Relaxed structures from a DFT study of an S vacancy near the interface of amorphous HfO2 on monolayer WS2

They can include metastable forms and reference structures, such as a clean host or a free molecule. Learned potentials proposed many of the starting structures, and made any amorphous part.

A reaction's end (H10Hf46O96S31W16, charge +2), relaxed in r2SCAN+rVV10:
199
Lattice="12.6808 0 0 0 10.9819 0 0 0 19.6542" pbc="T T T"
S 4.565 1.371 1.397
S 1.429 1.346 1.49
S 7.729 1.35 1.456
S 10.936 1.364 1.527
S 3.013 4.118 1.516
S 6.127 4.119 1.468
S 9.341 4.101 1.497
S 12.53 4.104 1.515
S 10.934 6.847 1.495
S 1.434 6.856 1.539
S 7.733 6.862 1.501
S 2.999 9.628 1.497
S 6.168 9.623 1.499
S 9.35 9.616 1.517
S 12.536 9.604 1.508
S 4.56 6.874 1.552
W 3.056 0.494 3.023
W 6.101 0.491 2.998
W 4.578 3.128 3.01
W 7.714 3.188 3.018
W 9.324 5.941 3.045
W 12.525 0.445 3.082
W 9.317 0.461 3.053
W 1.442 3.172 3.077
W 10.928 3.202 3.071
W 3.009 5.934 3.111
W 6.156 5.941 3.069
W 12.514 5.934 3.076
W 1.434 8.69 3.086
W 4.581 8.722 3.078
W 7.736 8.697 3.063
W 10.944 8.683 3.053
S 1.491 1.354 4.609
S 7.67 1.377 4.58
S 10.9 1.367 4.619
S 3.052 4.029 4.629
S 6.133 4.055 4.586
S 9.304 4.106 4.603
S 12.52 4.103 4.631
S 1.42 6.849 4.649
S 10.905 6.844 4.601
S 4.601 6.873 4.649
S 7.743 6.86 4.616
S 9.341 9.595 4.583
S 12.521 9.592 4.617
S 3.038 9.675 4.618
S 6.141 9.685 4.611
H 4.75 1.419 5.522
H 4.851 1.467 6.269
H 9.042 10.095 6.732
O 2.429 2.027 7.198
H 9.027 3.426 7.191
H 11.105 7.426 7.17
O 11.829 10.641 7.236
O 12.029 2.572 7.295
H 6.279 5.442 7.434
O 12.045 7.513 7.375
O 9.092 10.828 7.354
O 6.698 6.317 7.527
Hf 10.689 1.201 7.6
O 1.561 4.772 7.592
O 3.605 6.638 7.595
O 5.297 3.883 7.766
O 4.265 9.811 7.823
O 8.933 2.804 7.932
O 1.86 9.784 7.946
Hf 3.038 0.522 8.341
O 5.116 1.111 8.3
Hf 0.995 2.867 8.341
Hf 3.567 4.745 8.268
O 10.977 4.987 8.344
Hf 12.604 9.289 8.417
O 7.527 8.988 8.482
Hf 0.071 5.827 8.578
Hf 3.219 8.225 8.635
Hf 6.56 2.611 8.687
Hf 5.934 10.214 8.871
O 1.255 7.526 9.043
O 7.458 0.693 9.261
O 0.991 1.121 9.293
Hf 7.169 7.051 9.263
O 9.079 6.44 9.432
O 10.656 8.85 9.407
Hf 9.052 10.066 9.434
O 10.46 0.705 9.48
O 2.938 3.195 9.55
O 7.437 4.414 9.558
Hf 9.572 4.409 9.632
O 5.257 8.092 9.572
O 0.56 4.267 9.899
O 3.668 5.558 10.141
O 3.117 0.181 10.334
O 0.402 9.709 10.36
O 5.905 2.561 10.54
O 12.154 6.554 10.452
O 11.092 3.195 10.588
O 3.018 8.287 10.767
O 5.749 10.584 10.799
O 8.402 8.549 10.86
O 8.521 2.671 11.024
Hf 10.175 7.359 10.959
O 6.466 6.239 11.094
Hf 1.118 0.53 11.202
Hf 0.847 7.943 11.187
Hf 4.579 6.97 11.315
O 8.837 10.943 11.334
Hf 10.274 1.582 11.356
Hf 2.902 3.995 11.437
O 10.221 5.345 11.394
Hf 7.061 1.083 11.45
Hf 6.81 4.185 11.572
Hf 12.167 4.681 11.652
Hf 3.997 10.195 11.879
O 1.49 5.44 11.961
O 1.752 2.316 12.087
O 11.602 8.277 12.142
O 12.007 0.768 12.234
O 4.843 4.293 12.275
O 5.205 8.607 12.491
O 2.028 10.25 12.499
Hf 8.23 9.31 12.781
O 9.249 7.407 13.003
O 1.474 7.895 13.046
O 4.504 0.645 13.064
O 6.819 2.461 13.057
O 8.165 4.7 13.05
O 3.729 6.57 13.163
O 7.103 10.893 13.201
O 9.774 1.71 13.33
O 12.274 3.584 13.38
O 12.163 6.156 13.644
O 9.922 9.843 13.554
O 2.761 4.031 13.678
Hf 1.769 6.082 13.996
Hf 11.037 7.951 14.076
Hf 11.149 0.372 14.175
Hf 1.306 2.606 14.151
O 5.998 5.971 14.212
Hf 8.51 3.042 14.301
Hf 5.008 7.771 14.347
Hf 4.617 4.483 14.447
Hf 8.031 6.305 14.409
O 7.165 8.338 14.413
Hf 1.585 9.464 14.396
Hf 5.868 0.912 14.464
O 12.225 9.595 14.588
O 1.692 0.56 14.685
O 3.546 9.129 14.846
O 9.97 6.187 15.149
O 4.77 2.531 15.155
Hf 11.543 4.796 15.175
O 0.919 4.577 15.329
O 12.423 1.78 15.379
O 1.381 7.544 15.392
O 10.161 3.29 15.489
O 7.794 4.55 15.538
O 3.412 5.819 15.493
O 7.5 1.81 15.552
O 5.696 10.323 15.696
O 10.155 0.566 15.857
O 9.885 8.741 15.916
O 2.253 2.616 16.127
O 11.965 6.603 16.382
O 5.228 7.816 16.383
O 7.83 6.954 16.501
O 5.274 4.524 16.639
Hf 7.072 8.924 16.595
Hf 1.266 0.743 16.735
O 1.631 9.691 16.662
Hf 3.88 9.531 16.86
Hf 11.206 2.121 17.064
Hf 4.219 2.486 17.117
Hf 10.145 7.127 17.117
O 11.809 4.128 17.179
Hf 0.812 7.752 17.248
O 8.061 10.549 17.225
O 3.328 0.554 17.329
Hf 1.211 4.012 17.3
Hf 7.175 5.098 17.346
O 12.054 0.147 17.449
Hf 10.241 10.199 17.391
Hf 7.737 1.588 17.514
Hf 3.791 6.011 17.454
O 3.058 7.937 17.838
O 5.794 1.595 17.949
O 1.603 5.95 17.873
O 0.532 2.247 18.043
O 11.587 8.469 17.973
O 3.233 4.023 18.086
O 9.733 1.314 18.248
O 7.805 3.47 18.19
O 5.638 9.462 18.169
O 9.158 5.69 18.276
O 8.935 8.517 18.295
H 5.836 10.357 18.49
H 9.539 4.858 18.584
O 5.657 6.162 18.552
H 5.811 7.064 18.865
H 8.81 8.254 19.211
